Relaxed structures from a DFT study of Be on B's site in free-standing monolayer h-BN

They can include metastable forms and reference structures, such as a clean host or a free molecule. Learned potentials proposed many of the starting structures, and made any amorphous part.

A slab (B80BeN81, charge +2, net moment 1 μB), relaxed in r2SCAN+rVV10:
162
Lattice="22.4948 0 0 -11.2474 19.4811 0 0 0 16" pbc="T T F"
N -2.5 10.103 7.646
N 0 10.102 7.644
N 2.5 10.103 7.646
B -3.749 10.822 7.646
B -1.25 10.823 7.637
B 1.25 10.823 7.637
B 3.75 10.822 7.646
N -3.748 12.265 7.646
N -1.249 12.266 7.628
N 1.25 12.266 7.628
N 3.748 12.265 7.646
B -2.499 12.986 7.637
B 0 12.987 7.626
B 2.499 12.986 7.637
N -2.498 14.43 7.644
N 0 14.43 7.628
N 2.498 14.43 7.645
B -1.249 15.152 7.637
B 1.249 15.152 7.638
N -1.248 16.594 7.646
N 1.248 16.594 7.646
B 0 17.317 7.646
B 7.507 0.001 7.723
B 10 0.001 7.665
B 12.495 0.001 7.665
B 14.988 0.001 7.723
N 7.501 1.444 7.724
N 9.999 1.444 7.668
N 12.496 1.444 7.668
N 14.993 1.444 7.724
B 8.75 2.166 7.689
B 11.247 2.166 7.663
B 13.745 2.166 7.689
N 6.251 3.609 7.745
N 8.749 3.608 7.682
N 11.247 3.608 7.66
N 13.746 3.608 7.682
N 16.244 3.609 7.745
B 7.501 4.33 7.7
B 9.999 4.33 7.664
B 12.496 4.33 7.664
B 14.994 4.33 7.7
N 5.001 5.774 7.724
N 7.5 5.772 7.681
N 9.998 5.772 7.658
N 12.497 5.772 7.658
N 14.995 5.772 7.682
N 17.493 5.774 7.724
B -3.754 6.501 7.723
B 3.754 6.501 7.723
B 6.251 6.495 7.689
B 8.749 6.494 7.664
B 11.247 6.493 7.656
B 13.746 6.494 7.664
B 16.244 6.495 7.689
N -3.751 7.941 7.681
N -1.251 7.941 7.694
N 1.251 7.941 7.694
N 3.752 7.941 7.681
N 6.25 7.937 7.668
N 8.749 7.936 7.66
N 11.247 7.936 7.658
N 13.746 7.936 7.66
N 16.245 7.937 7.668
B -5.001 8.66 7.665
B -2.501 8.661 7.672
B 0 8.662 7.676
B 2.502 8.661 7.672
B 5.001 8.66 7.665
B 7.499 8.657 7.663
B 9.998 8.657 7.664
B 12.497 8.657 7.664
B 14.996 8.657 7.663
N -4.999 10.101 7.653
N 4.999 10.101 7.653
N 7.499 10.1 7.668
N 9.998 10.1 7.681
N 12.497 10.1 7.681
N 14.996 10.1 7.667
B -6.248 10.82 7.665
B 6.248 10.82 7.665
B 8.748 10.82 7.688
B 11.247 10.82 7.7
B 13.747 10.82 7.688
N -6.246 12.261 7.681
N 6.246 12.261 7.681
N 8.747 12.262 7.724
N 11.247 12.262 7.745
N 13.747 12.262 7.723
B -7.495 12.979 7.723
B -4.997 12.984 7.671
B 4.997 12.984 7.672
B 7.495 12.979 7.723
N -4.995 14.427 7.694
N 4.996 14.427 7.694
B -3.746 15.15 7.676
B 3.746 15.15 7.676
N -3.745 16.593 7.694
N 3.745 16.593 7.694
B -2.496 17.316 7.672
B 2.496 17.316 7.672
N -2.495 18.759 7.681
N 0 18.76 7.653
N 2.495 18.759 7.681
B 5.019 0 7.849
B 17.475 0 7.849
N 5.005 1.445 7.846
N 17.49 1.445 7.846
B 6.253 2.166 7.769
B 16.242 2.166 7.769
N 3.754 3.612 7.846
N 18.741 3.612 7.846
B -2.51 4.347 7.849
B 2.51 4.347 7.849
B 5.003 4.332 7.769
B 17.492 4.332 7.769
N -2.505 5.784 7.769
N 0 5.783 7.795
N 2.505 5.784 7.769
B -1.253 6.502 7.751
B 1.254 6.502 7.751
B 9.997 12.982 7.769
B 12.498 12.982 7.769
N -7.491 14.419 7.769
N 7.491 14.419 7.769
N 9.996 14.424 7.845
N 12.499 14.424 7.845
B -8.738 15.134 7.849
B -6.243 15.144 7.751
B 6.243 15.144 7.752
B 8.738 15.134 7.849
N -6.239 16.589 7.795
N 6.239 16.589 7.795
B -4.989 17.315 7.751
B 4.99 17.315 7.752
N -4.985 18.758 7.769
N 4.985 18.758 7.769
B 3.751 2.165 7.912
B 18.744 2.165 7.912
N -1.263 3.638 7.936
N 1.263 3.638 7.936
B 0 4.346 7.895
B 11.247 15.15 7.912
N -8.728 16.568 7.936
N 8.728 16.568 7.936
B -7.483 17.308 7.895
B 7.483 17.308 7.895
N -7.465 18.755 7.936
N 7.465 18.755 7.936
N 2.507 1.447 8.043
N 19.988 1.447 8.043
N 11.247 16.586 8.043
B -1.253 2.201 8.077
B 1.253 2.201 8.077
B -9.968 17.296 8.077
B 9.968 17.296 8.077
B -8.715 19.465 8.077
B 8.715 19.465 8.077
N 0 1.55 8.231
N -9.905 18.706 8.231
N 9.905 18.706 8.231
Be 0 0 8.374

A slab (B80BeN81, charge +2, net moment 3 μB), relaxed in r2SCAN+rVV10:
162
Lattice="22.4948 0 0 -11.2474 19.4811 0 0 0 16" pbc="T T F"
B 10.001 0.002 7.711
B 12.494 0.002 7.706
N 9.999 1.444 7.715
N 12.496 1.444 7.709
B 8.751 2.166 7.741
B 11.248 2.166 7.706
B 13.744 2.166 7.73
N 8.749 3.608 7.733
N 11.248 3.609 7.704
N 13.746 3.608 7.722
B 9.999 4.33 7.71
B 12.496 4.33 7.705
B 14.993 4.331 7.742
N 7.5 5.772 7.733
N 9.998 5.772 7.703
N 12.497 5.772 7.699
N 14.996 5.772 7.722
B 6.252 6.496 7.742
B 8.75 6.494 7.712
B 11.248 6.494 7.698
B 13.745 6.494 7.704
B 16.244 6.496 7.729
N -3.752 7.942 7.722
N -1.251 7.944 7.738
N 1.251 7.944 7.742
N 3.752 7.942 7.731
N 6.25 7.937 7.717
N 8.749 7.936 7.707
N 11.248 7.936 7.701
N 13.746 7.936 7.701
N 16.245 7.937 7.707
B -5.002 8.66 7.704
B -2.501 8.663 7.712
B 0 8.664 7.72
B 2.502 8.664 7.718
B 5.002 8.66 7.713
B 7.5 8.657 7.71
B 9.998 8.656 7.709
B 12.497 8.656 7.707
B 14.995 8.657 7.703
N -4.999 10.101 7.692
N -2.5 10.103 7.684
N 0 10.104 7.684
N 2.5 10.103 7.688
N 4.999 10.101 7.697
N 7.499 10.1 7.714
N 9.998 10.1 7.728
N 12.497 10.1 7.727
N 14.996 10.1 7.71
B -6.248 10.819 7.707
B -3.749 10.823 7.685
B -1.25 10.824 7.675
B 1.251 10.824 7.676
B 3.749 10.823 7.688
B 6.248 10.819 7.71
B 8.748 10.819 7.736
B 11.248 10.818 7.748
B 13.748 10.819 7.734
N -6.245 12.261 7.727
N -3.747 12.264 7.686
N -1.249 12.266 7.664
N 1.249 12.266 7.664
N 3.748 12.264 7.685
N 6.246 12.261 7.725
B -4.995 12.983 7.716
B -2.498 12.986 7.676
B 0 12.987 7.662
B 2.498 12.986 7.675
B 4.995 12.983 7.713
N -4.993 14.425 7.743
N -2.497 14.429 7.685
N 0 14.43 7.664
N 2.497 14.429 7.681
N 4.993 14.425 7.736
B -3.743 15.149 7.723
B 3.744 15.149 7.715
B -1.248 15.152 7.677
B 1.248 15.151 7.674
N -3.742 16.592 7.745
N -1.247 16.594 7.688
N 1.248 16.594 7.683
N 3.742 16.592 7.734
B -2.494 17.315 7.719
B 0 17.316 7.686
B 2.494 17.316 7.711
N -2.493 18.759 7.731
N 0 18.76 7.695
N 2.494 18.759 7.721
B 7.51 0 7.78
B 14.985 0 7.765
N 7.502 1.444 7.781
N 14.993 1.444 7.766
B 6.256 2.165 7.83
B 16.24 2.165 7.814
N 6.25 3.608 7.805
N 16.245 3.608 7.789
B 5.003 4.335 7.83
B 7.502 4.331 7.755
B 17.492 4.335 7.815
N -2.505 5.788 7.818
N 2.506 5.788 7.828
N 5.002 5.775 7.781
N 17.494 5.775 7.767
B -3.755 6.503 7.767
B -1.253 6.507 7.802
B 1.254 6.507 7.806
B 3.755 6.503 7.778
N 8.747 12.262 7.773
N 11.248 12.264 7.797
N 13.748 12.262 7.774
B -7.493 12.977 7.774
B 7.493 12.977 7.77
B 9.995 12.981 7.821
B 12.5 12.981 7.823
N -7.487 14.417 7.826
N 7.488 14.417 7.818
B -6.238 15.142 7.808
B 6.239 15.142 7.798
N 6.234 16.586 7.842
B -4.985 17.313 7.811
B 4.985 17.313 7.796
N -4.982 18.757 7.831
N 4.983 18.757 7.813
N 5.006 1.443 7.91
N 17.49 1.443 7.892
N 3.752 3.613 7.908
N 18.743 3.613 7.894
B -2.507 4.353 7.901
B 2.508 4.353 7.911
N 0 5.789 7.85
N 9.994 14.425 7.899
N 12.501 14.425 7.902
B -8.731 15.133 7.909
B 8.732 15.133 7.901
N -6.233 16.586 7.857
B 7.477 17.304 7.944
B -6.224 19.476 7.914
B 6.224 19.476 7.896
B 3.754 2.167 7.972
B 18.741 2.167 7.957
N -1.262 3.646 7.99
N 1.262 3.646 7.997
B 0 4.353 7.952
B 11.248 15.146 7.964
N -8.72 16.565 7.998
N 8.721 16.565 7.987
B -7.477 17.304 7.959
N -7.458 18.751 8.002
N 7.459 18.751 7.984
N 2.506 1.447 8.1
N 19.989 1.447 8.087
B -1.248 2.211 8.119
B 1.249 2.211 8.126
N 11.247 16.587 8.093
B -9.957 17.295 8.125
B 9.957 17.294 8.119
B -8.709 19.456 8.129
B 8.708 19.456 8.116
N 0 1.559 8.245
N -9.897 18.701 8.249
N 9.896 18.701 8.242
Be -0.001 0 8.338

A slab (B80BeN81, net moment 1 μB), relaxed in r2SCAN+rVV10:
162
Lattice="22.4948 0 0 -11.2474 19.4811 0 0 0 16" pbc="T T F"
N -4.999 10.101 7.648
N -2.5 10.102 7.632
N 0 10.102 7.627
N 2.5 10.102 7.633
B -3.749 10.822 7.636
B -1.25 10.823 7.62
B 1.25 10.823 7.62
B 3.749 10.822 7.638
N -3.748 12.264 7.635
N -1.249 12.265 7.607
N 1.249 12.265 7.607
N 3.748 12.264 7.636
B -2.499 12.986 7.621
B 0 12.986 7.604
B 2.499 12.986 7.621
N -2.497 14.429 7.628
N 0 14.429 7.604
N 2.497 14.429 7.627
B -1.249 15.151 7.618
B 1.249 15.151 7.617
N -1.248 16.594 7.627
N 1.248 16.594 7.626
B 0 17.316 7.627
N 0 18.759 7.636
B 7.506 0 7.724
B 9.999 0 7.653
B 12.495 0 7.651
B 14.989 -0.001 7.72
N 7.502 1.444 7.726
N 9.999 1.444 7.658
N 12.496 1.444 7.656
N 14.993 1.444 7.722
B 8.749 2.165 7.686
B 11.247 2.165 7.653
B 13.745 2.165 7.682
N 8.749 3.608 7.68
N 11.247 3.608 7.653
N 13.746 3.608 7.676
N 16.243 3.609 7.748
B 7.5 4.329 7.703
B 9.998 4.33 7.661
B 12.497 4.33 7.659
B 14.995 4.329 7.699
N 5.002 5.774 7.729
N 7.5 5.773 7.684
N 9.998 5.773 7.658
N 12.497 5.773 7.657
N 14.995 5.773 7.68
N 17.493 5.774 7.724
B -3.753 6.499 7.722
B -1.254 6.5 7.75
B 3.753 6.499 7.726
B 6.25 6.495 7.692
B 8.749 6.495 7.667
B 11.247 6.494 7.657
B 13.746 6.495 7.664
B 16.245 6.495 7.688
N -3.751 7.941 7.675
N -1.251 7.94 7.686
N 1.251 7.94 7.687
N 3.751 7.941 7.678
N 6.25 7.938 7.67
N 8.749 7.937 7.667
N 11.247 7.937 7.666
N 13.746 7.937 7.664
N 16.245 7.938 7.666
B -5.001 8.66 7.661
B -2.501 8.66 7.662
B 0 8.66 7.665
B 2.501 8.66 7.664
B 5.001 8.66 7.664
B 7.499 8.659 7.669
B 9.998 8.659 7.675
B 12.497 8.659 7.674
B 14.996 8.659 7.666
N 4.999 10.101 7.65
N 7.499 10.101 7.677
N 9.998 10.101 7.7
N 12.497 10.101 7.699
N 14.996 10.101 7.675
B -6.248 10.821 7.669
B 6.248 10.821 7.67
B 8.748 10.823 7.707
B 11.247 10.823 7.725
B 13.746 10.823 7.706
N -6.246 12.262 7.688
N 6.246 12.262 7.689
N 13.748 12.264 7.75
B -7.495 12.981 7.743
B -4.997 12.985 7.671
B 4.997 12.985 7.671
B 7.495 12.981 7.744
N -4.994 14.426 7.696
N 4.994 14.426 7.695
B -3.746 15.149 7.67
B 3.746 15.149 7.669
N -3.744 16.593 7.69
N 3.744 16.593 7.688
B -2.496 17.316 7.661
B 2.496 17.316 7.659
N -2.494 18.759 7.672
N 2.494 18.759 7.669
B 6.25 2.165 7.78
B 16.244 2.165 7.775
N 6.252 3.609 7.753
B 5.002 4.33 7.778
B 17.492 4.33 7.773
N -2.505 5.784 7.77
N 0 5.781 7.795
N 2.505 5.784 7.774
B 1.254 6.5 7.751
N 8.747 12.264 7.75
N 11.247 12.265 7.781
B 9.997 12.988 7.807
B 12.498 12.988 7.807
N -7.49 14.42 7.796
N 7.489 14.42 7.796
B -6.242 15.146 7.769
B 6.242 15.146 7.769
N -6.236 16.588 7.816
N 6.236 16.588 7.815
B -4.991 17.314 7.761
B 4.991 17.314 7.759
N -4.985 18.758 7.779
N 4.985 18.758 7.776
B 5.018 0 7.872
B 17.477 0 7.869
N 5.007 1.444 7.866
N 17.488 1.444 7.862
B 3.749 2.162 7.932
B 18.746 2.162 7.928
N -1.263 3.637 7.942
N 1.263 3.637 7.944
N 3.754 3.612 7.858
N 18.741 3.612 7.854
B -2.509 4.345 7.856
B 0 4.342 7.898
B 2.509 4.345 7.859
N 9.996 14.426 7.895
N 12.499 14.426 7.895
B -8.737 15.141 7.892
B 8.737 15.141 7.893
B -7.485 17.305 7.933
B 7.485 17.305 7.933
B 11.247 15.153 7.971
N -8.723 16.568 7.988
N 8.723 16.568 7.989
N -7.464 18.754 7.975
N 7.464 18.754 7.974
N 2.509 1.448 8.067
N 19.985 1.449 8.066
B -1.26 2.196 8.079
B 1.259 2.196 8.08
N 11.247 16.59 8.121
B -8.72 19.461 8.129
B 8.72 19.461 8.129
N 0 1.544 8.22
B -9.962 17.306 8.152
B 9.962 17.306 8.153
N -9.898 18.705 8.308
N 9.898 18.706 8.31
Be 11.248 19.47 8.396

A slab (B80BeN81, charge +1, net moment 2 μB), relaxed in r2SCAN+rVV10:
162
Lattice="22.4948 0 0 -11.2474 19.4811 0 0 0 16" pbc="T T F"
N -4.999 10.101 7.646
N -2.5 10.102 7.639
N 0 10.102 7.638
N 2.5 10.102 7.639
N 4.999 10.101 7.645
B -3.749 10.822 7.64
B -1.25 10.823 7.632
B 1.25 10.824 7.632
B 3.75 10.822 7.639
N -3.748 12.265 7.64
N -1.249 12.266 7.623
N 1.25 12.266 7.623
N 3.748 12.265 7.639
B -2.499 12.986 7.632
B 0 12.987 7.621
B 2.499 12.986 7.632
N -2.498 14.43 7.639
N 0 14.43 7.623
N 2.499 14.43 7.639
B -1.249 15.152 7.632
B 1.249 15.152 7.632
N -1.248 16.594 7.639
N 1.249 16.594 7.639
B 0 17.317 7.639
N 0 18.76 7.645
B 7.507 0.001 7.716
B 10 0.001 7.657
B 12.495 0.001 7.657
B 14.988 0.001 7.717
N 7.501 1.444 7.717
N 9.999 1.444 7.66
N 12.496 1.444 7.661
N 14.994 1.444 7.718
B 8.75 2.166 7.682
B 11.248 2.166 7.656
B 13.745 2.166 7.683
N 6.251 3.609 7.74
N 8.749 3.608 7.675
N 11.248 3.608 7.655
N 13.746 3.608 7.677
N 16.244 3.609 7.742
B 7.501 4.33 7.694
B 9.999 4.33 7.659
B 12.496 4.33 7.659
B 14.994 4.33 7.696
N 5.001 5.774 7.717
N 7.5 5.772 7.675
N 9.998 5.772 7.654
N 12.497 5.772 7.654
N 14.995 5.772 7.677
N 17.494 5.774 7.718
B -3.754 6.501 7.717
B -1.253 6.502 7.747
B 1.253 6.502 7.746
B 3.754 6.501 7.716
B 6.251 6.495 7.682
B 8.749 6.494 7.659
B 11.248 6.494 7.652
B 13.746 6.494 7.66
B 16.244 6.495 7.683
N -3.751 7.941 7.674
N -1.251 7.941 7.687
N 1.251 7.941 7.686
N 3.752 7.941 7.673
N 6.25 7.937 7.66
N 8.749 7.936 7.654
N 11.248 7.936 7.654
N 13.746 7.936 7.655
N 16.245 7.937 7.661
B -5.001 8.66 7.658
B -2.501 8.661 7.665
B 0 8.662 7.669
B 2.502 8.661 7.664
B 5.001 8.66 7.657
B 7.5 8.658 7.656
B 9.998 8.657 7.659
B 12.497 8.657 7.659
B 14.996 8.657 7.657
N 7.499 10.1 7.66
N 9.998 10.1 7.675
N 12.497 10.1 7.676
N 14.996 10.1 7.661
B -6.248 10.82 7.658
B 6.249 10.82 7.657
B 8.748 10.82 7.682
B 11.248 10.82 7.694
B 13.747 10.82 7.682
N -6.246 12.262 7.674
N 6.246 12.262 7.674
N 8.748 12.263 7.718
N 11.248 12.263 7.74
N 13.747 12.263 7.718
B -7.495 12.979 7.717
B -4.997 12.984 7.665
B 4.997 12.984 7.665
B 7.495 12.979 7.717
N -4.995 14.427 7.688
N 4.996 14.427 7.687
B -6.243 15.144 7.747
B 6.243 15.144 7.748
B -3.746 15.15 7.67
B 3.746 15.15 7.67
N -3.745 16.594 7.687
N 3.745 16.594 7.687
B -4.99 17.315 7.747
B -2.495 17.317 7.665
B 2.496 17.317 7.665
B 4.99 17.315 7.748
N -2.495 18.759 7.673
N 2.495 18.759 7.674
B 5.019 0 7.849
N 5.005 1.445 7.846
N 17.49 1.445 7.847
B 6.253 2.166 7.765
B 16.242 2.166 7.767
N 3.754 3.612 7.845
N 18.741 3.612 7.847
B 2.51 4.347 7.849
B 5.003 4.332 7.765
B 17.492 4.332 7.767
N -2.505 5.784 7.765
N 0 5.783 7.792
N 2.505 5.784 7.764
B 9.997 12.983 7.766
B 12.498 12.983 7.766
N -7.491 14.419 7.765
N 7.491 14.419 7.765
N 9.996 14.424 7.847
N 12.499 14.424 7.846
B -8.738 15.134 7.85
N -6.239 16.589 7.792
N 6.239 16.589 7.793
N -4.985 18.758 7.765
N 4.986 18.758 7.766
B 17.476 0 7.851
B 3.751 2.165 7.915
B 18.744 2.165 7.917
N -1.263 3.638 7.942
N 1.263 3.638 7.941
B -2.509 4.347 7.85
B 0 4.346 7.898
B 8.738 15.134 7.851
B 11.248 15.15 7.916
N -8.728 16.568 7.942
N 8.728 16.568 7.943
B -7.483 17.308 7.898
B 7.483 17.308 7.9
N -7.465 18.755 7.941
N 7.465 18.755 7.944
N 2.508 1.448 8.053
N 19.987 1.448 8.055
B -1.252 2.201 8.088
B 1.252 2.201 8.087
N 11.247 16.586 8.054
B -9.967 17.296 8.088
B 9.968 17.296 8.09
B -8.715 19.465 8.087
B 8.715 19.465 8.09
N 0 1.551 8.244
N -9.904 18.705 8.244
N 9.904 18.705 8.246
Be 0 0 8.379

A slab (B80BeN81, charge +2, net moment 3 μB), relaxed in HSE06:
162
Lattice="22.4557 0 0 -11.2278 19.4472 0 0 0 16" pbc="T T F"
N 12.475 5.763 7.544
B 11.229 6.483 7.544
B 13.722 6.481 7.545
N 11.228 7.922 7.544
N 13.722 7.923 7.54
N 16.217 7.924 7.549
B 12.474 8.643 7.545
B 14.972 8.644 7.543
N -4.99 10.084 7.543
N -2.495 10.085 7.549
N 14.971 10.082 7.549
B -3.741 10.805 7.545
B -1.248 10.803 7.549
N -3.741 12.244 7.549
N -1.247 12.245 7.543
B -2.496 12.965 7.549
B 0.001 12.966 7.548
B 7.494 0.001 7.642
B 9.983 -0.001 7.583
B 12.472 0.001 7.581
B 14.961 0.003 7.636
N 7.487 1.442 7.641
N 9.981 1.441 7.58
N 12.474 1.442 7.575
N 14.967 1.443 7.626
B 8.734 2.163 7.601
B 11.229 2.163 7.569
B 13.72 2.162 7.588
N 8.734 3.602 7.589
N 11.227 3.602 7.559
N 13.721 3.603 7.572
N 16.215 3.604 7.629
B 7.489 4.323 7.61
B 9.981 4.321 7.564
B 12.473 4.323 7.555
B 14.968 4.324 7.585
N 4.993 5.763 7.64
N 7.486 5.763 7.588
N 9.981 5.762 7.554
N 14.969 5.763 7.562
N 17.463 5.765 7.606
B -3.747 6.49 7.611
B 3.748 6.489 7.641
B 6.24 6.482 7.6
B 8.732 6.483 7.564
B 16.215 6.485 7.569
N -3.744 7.926 7.572
N -1.248 7.926 7.6
N 1.248 7.925 7.611
N 3.745 7.926 7.6
N 6.239 7.923 7.579
N 8.733 7.922 7.559
B -4.992 8.643 7.552
B -2.497 8.646 7.571
B 0 8.647 7.589
B 2.497 8.644 7.592
B 4.991 8.646 7.582
B 7.488 8.643 7.568
B 9.981 8.641 7.555
N 0 10.084 7.56
N 2.495 10.085 7.568
N 4.99 10.083 7.572
N 7.486 10.082 7.575
N 9.981 10.081 7.572
N 12.475 10.082 7.562
B -6.239 10.802 7.552
B 1.247 10.806 7.559
B 3.744 10.805 7.569
B 6.237 10.8 7.58
B 8.732 10.8 7.588
B 11.229 10.8 7.585
B 13.723 10.8 7.57
N -6.236 12.242 7.573
N 1.247 12.245 7.552
N 3.742 12.244 7.573
N 6.236 12.24 7.6
N 8.733 12.24 7.625
N 11.228 12.24 7.63
N 13.724 12.24 7.608
B -7.481 12.957 7.612
B -4.988 12.961 7.572
B 2.495 12.964 7.566
B 4.989 12.962 7.598
B 7.484 12.955 7.636
N -4.988 14.403 7.601
N -2.494 14.405 7.561
N 0 14.405 7.553
N 2.494 14.405 7.575
N 4.989 14.404 7.624
B -3.74 15.124 7.591
B -1.246 15.124 7.56
B 1.247 15.126 7.566
B 3.742 15.125 7.608
N -3.74 16.566 7.613
N -1.247 16.566 7.569
N 1.247 16.566 7.574
N 3.741 16.566 7.625
B -2.493 17.287 7.593
B 0.002 17.287 7.57
B 2.492 17.286 7.599
N -2.491 18.727 7.601
N 0 18.727 7.573
N 2.49 18.727 7.601
N 17.46 1.444 7.738
B 6.243 2.163 7.686
B 16.21 2.166 7.661
N 6.241 3.603 7.66
N 18.708 3.606 7.729
B -2.507 4.339 7.74
B 4.995 4.325 7.685
B 17.459 4.325 7.652
N -2.5 5.772 7.662
N 0 5.768 7.705
N 2.501 5.772 7.688
B -1.252 6.489 7.654
B 1.251 6.49 7.668
B 9.981 12.955 7.661
B 12.475 12.957 7.653
N -7.479 14.396 7.664
N 7.48 14.395 7.688
N 9.98 14.398 7.739
N 12.477 14.398 7.73
B -8.723 15.106 7.742
B -6.235 15.119 7.656
B 6.234 15.117 7.677
N -6.232 16.563 7.707
N 6.234 16.564 7.72
B -4.982 17.286 7.669
B 4.981 17.287 7.678
N -4.979 18.727 7.69
N 4.978 18.728 7.688
B 5.01 0.003 7.768
B 17.439 0.006 7.758
N 4.995 1.442 7.765
B 3.747 2.163 7.83
B 18.704 2.169 7.794
N -1.26 3.626 7.839
N 3.747 3.605 7.764
B 0 4.339 7.807
B 2.508 4.337 7.767
B 8.725 15.099 7.758
B 11.23 15.113 7.795
N -8.718 16.543 7.84
N 8.721 16.542 7.848
B -7.471 17.278 7.808
B 7.469 17.277 7.814
N 7.459 18.728 7.848
N 19.953 1.446 7.928
N 1.26 3.625 7.852
N 11.229 16.557 7.928
N -7.459 18.726 7.853
B 19.906 0.007 7.972
N 2.502 1.445 7.964
B -1.255 2.203 7.988
B 1.262 2.198 8.003
B 9.96 17.235 7.972
B -9.948 17.259 7.989
B -8.694 19.44 8.003
N -0.002 1.544 8.201
N -9.892 18.674 8.201
N 9.893 18.676 8.181
Be 0.019 0.01 8.46

A slab (B80BeN81, charge +1, net moment 2 μB), relaxed in HSE06:
162
Lattice="22.4557 0 0 -11.2278 19.4472 0 0 0 16" pbc="T T F"
B 9.983 0.002 7.636
B 12.472 0.002 7.636
N 9.981 1.442 7.641
N 12.474 1.442 7.641
B 11.228 2.163 7.637
N 11.228 3.602 7.637
B 9.982 4.323 7.641
B 12.474 4.323 7.642
N 9.981 5.762 7.636
N 12.475 5.762 7.637
B 8.735 6.483 7.639
B 11.228 6.482 7.634
B 13.721 6.483 7.642
N 3.745 7.926 7.649
N 6.239 7.923 7.636
N 8.734 7.922 7.634
N 11.228 7.922 7.635
N 13.722 7.922 7.637
N 16.216 7.923 7.641
B -2.498 8.646 7.641
B 0 8.647 7.645
B 2.498 8.646 7.64
B 4.993 8.645 7.632
B 7.487 8.642 7.633
B 9.981 8.641 7.639
B 12.475 8.641 7.641
B 14.969 8.642 7.637
B 17.462 8.645 7.636
N -4.991 10.083 7.623
N -2.495 10.084 7.615
N 0 10.084 7.614
N 2.495 10.084 7.614
N 4.991 10.083 7.62
N 7.486 10.082 7.636
N 14.97 10.082 7.641
B -3.743 10.804 7.615
B -1.248 10.805 7.607
B 1.248 10.805 7.607
B 3.743 10.804 7.614
B 6.238 10.8 7.632
B 16.218 10.8 7.636
N -3.742 12.244 7.615
N -1.248 12.244 7.598
N 1.248 12.244 7.599
N 3.742 12.244 7.614
N 6.236 12.241 7.648
B -4.989 12.961 7.642
B -2.495 12.964 7.607
B 0 12.965 7.597
B 2.495 12.964 7.607
B 4.989 12.961 7.64
N -2.495 14.405 7.614
N 0 14.405 7.598
N 2.495 14.405 7.614
B -3.74 15.124 7.647
B -1.247 15.126 7.607
B 1.247 15.126 7.607
B 3.74 15.124 7.646
N -1.247 16.566 7.615
N 1.247 16.566 7.615
B -2.491 17.287 7.642
B 0 17.287 7.615
B 2.491 17.287 7.641
N 0 18.727 7.623
B 7.496 0.002 7.695
B 14.96 0.002 7.695
N 7.488 1.442 7.696
N 14.967 1.442 7.697
B 6.245 2.165 7.74
B 8.737 2.163 7.662
B 13.719 2.163 7.663
B 16.21 2.165 7.742
N 6.241 3.603 7.717
N 8.734 3.602 7.656
N 13.721 3.602 7.658
N 16.215 3.603 7.719
B 4.997 4.326 7.739
B 7.489 4.324 7.673
B 14.966 4.324 7.676
B 17.458 4.326 7.742
N -2.501 5.773 7.741
N 2.501 5.773 7.739
N 4.993 5.764 7.693
N 7.487 5.763 7.654
N 14.969 5.763 7.658
N 17.462 5.764 7.697
B -1.253 6.491 7.723
B 1.253 6.491 7.722
B 3.749 6.49 7.692
B 6.242 6.484 7.659
B 16.214 6.484 7.663
B 18.706 6.49 7.695
N -3.745 7.926 7.651
N -1.249 7.925 7.664
N 1.249 7.925 7.663
N 9.981 10.082 7.654
N 12.475 10.082 7.656
B 8.733 10.799 7.659
B 11.228 10.799 7.673
B 13.723 10.799 7.662
N -6.236 12.241 7.652
N 8.733 12.241 7.693
N 11.228 12.241 7.716
N 13.723 12.241 7.696
B 7.482 12.955 7.691
B 9.98 12.956 7.738
B 12.476 12.956 7.74
B 14.974 12.955 7.695
N -7.479 14.394 7.741
N -4.988 14.403 7.665
N 4.988 14.403 7.663
N 7.479 14.394 7.738
B -6.233 15.116 7.724
B 6.233 15.116 7.722
N -3.74 16.566 7.665
N 3.74 16.566 7.664
B -4.98 17.286 7.724
B 4.98 17.286 7.723
N -4.978 18.727 7.741
N -2.491 18.727 7.652
N 2.491 18.727 7.651
N 4.978 18.727 7.741
B 5.014 0.002 7.82
B 17.441 0.002 7.82
N 4.997 1.443 7.816
N 17.459 1.443 7.816
N 3.748 3.606 7.815
N 18.708 3.606 7.817
B 2.509 4.341 7.819
B 19.946 4.341 7.821
N 0 5.769 7.767
N 9.979 14.399 7.814
N 12.477 14.399 7.815
B 8.723 15.103 7.818
B 13.733 15.103 7.82
N -6.231 16.563 7.768
N 6.232 16.563 7.767
B 3.75 2.165 7.879
B 18.706 2.165 7.88
N -1.261 3.628 7.908
N 1.261 3.628 7.907
B 0 4.34 7.868
B 11.228 15.118 7.878
N -8.716 16.541 7.907
N 8.716 16.541 7.907
B -7.469 17.277 7.868
B 7.469 17.277 7.867
N -7.455 18.725 7.908
N 7.455 18.725 7.907
N 2.503 1.445 8.009
N 19.953 1.445 8.009
B -1.261 2.201 8.046
B 1.261 2.201 8.046
N 11.228 16.557 8.009
B -9.952 17.255 8.046
B 9.952 17.255 8.046
B -8.691 19.438 8.046
B 8.691 19.438 8.046
N 0 1.546 8.218
N -9.889 18.674 8.217
N 9.889 18.674 8.217
Be 0 0 8.403
